Relaxed point defects in SiO2 (P3221)

Each is one defect in a periodic cell, named by the atoms that it adds and removes. Nearby atoms may have rearranged, and its site needn't be the most stable one. Unless it was free, the lattice is the bulk crystal's, which may come from another functional.

One O vacancy (O53Si27), relaxed in r2SCAN:
80
Lattice="7.3862 -4.2644 -5.4195 0 8.5289 -5.4195 7.3862 4.2644 5.4195" pbc="T T T"
O 5.641 4.94 -8.354
O 8.643 3.322 -7.81
Si 7.25 0.052 -7.197
Si 4.7 4.275 -7.215
Si 9.602 4.413 -7.054
O 6.255 1.135 -6.541
O 3.748 5.377 -6.507
O 8.263 7.523 -6.382
O 5.656 3.638 -6.073
O 13.081 7.892 -6.067
O 8.152 -0.614 -6.033
O 10.596 3.625 -6.033
O 3.301 7.941 -6.049
Si 8.785 6.197 -5.609
Si 8.672 -1.994 -5.385
Si 6.208 2.277 -5.403
Si 3.761 6.547 -5.377
O 7.685 2.524 -4.795
O 5.256 6.709 -4.799
O 10.154 6.653 -4.848
O 7.696 5.825 -4.444
O 10.14 1.726 -4.268
O 12.63 6.014 -4.258
O 7.674 -2.477 -4.199
O 5.238 1.791 -4.205
O 2.765 6.198 -4.151
Si 6.307 6.184 -3.687
Si 6.177 -2.24 -3.632
Si 3.753 2.018 -3.618
Si 8.683 1.995 -3.632
Si 11.156 6.248 -3.646
Si 1.288 6.421 -3.529
O 8.134 0.623 -2.998
O 5.758 4.844 -2.972
O 10.653 4.872 -2.971
O 8.212 9.166 -2.979
O 3.225 0.653 -2.948
O 0.828 5.028 -2.857
O 3.152 9.277 -2.829
O 6.169 -1.066 -2.528
O 11.23 -1.055 -2.494
O 8.769 3.11 -2.465
O 3.782 3.173 -2.491
O 13.741 3.193 -2.498
O 6.446 7.33 -2.548
O 11.182 7.407 -2.511
Si 7.265 -0.102 -1.846
Si 2.325 0.022 -1.764
Si 12.174 0.038 -1.802
Si 4.792 4.24 -1.823
Si 9.692 4.266 -1.827
Si 7.278 8.515 -1.837
O 11.196 1.156 -1.173
O 8.74 5.411 -1.211
O 6.331 9.648 -1.17
O 1.358 1.137 -1.114
O 3.902 5.4 -1.149
O 6.466 0.982 -0.972
O 5.698 3.512 -0.701
O 8.195 7.915 -0.651
O 10.612 3.669 -0.643
Si 11.137 2.281 -0.02
Si 3.77 6.515 0.008
Si 8.7 6.518 -0.033
Si 6.244 10.779 -0.007
Si 6.247 2.201 0.057
O 2.755 2.504 0.647
O 12.622 2.484 0.565
O 10.171 6.732 0.59
O 7.664 2.578 0.732
O 5.223 6.78 0.658
O 7.682 11.067 0.667
O 7.701 6.03 1.138
O 5.198 1.724 1.195
O 10.154 1.81 1.169
Si 3.746 2.036 1.833
Si 8.707 2.044 1.842
Si 6.258 6.304 1.802
O 5.757 4.941 2.496
O 8.789 3.122 3.036
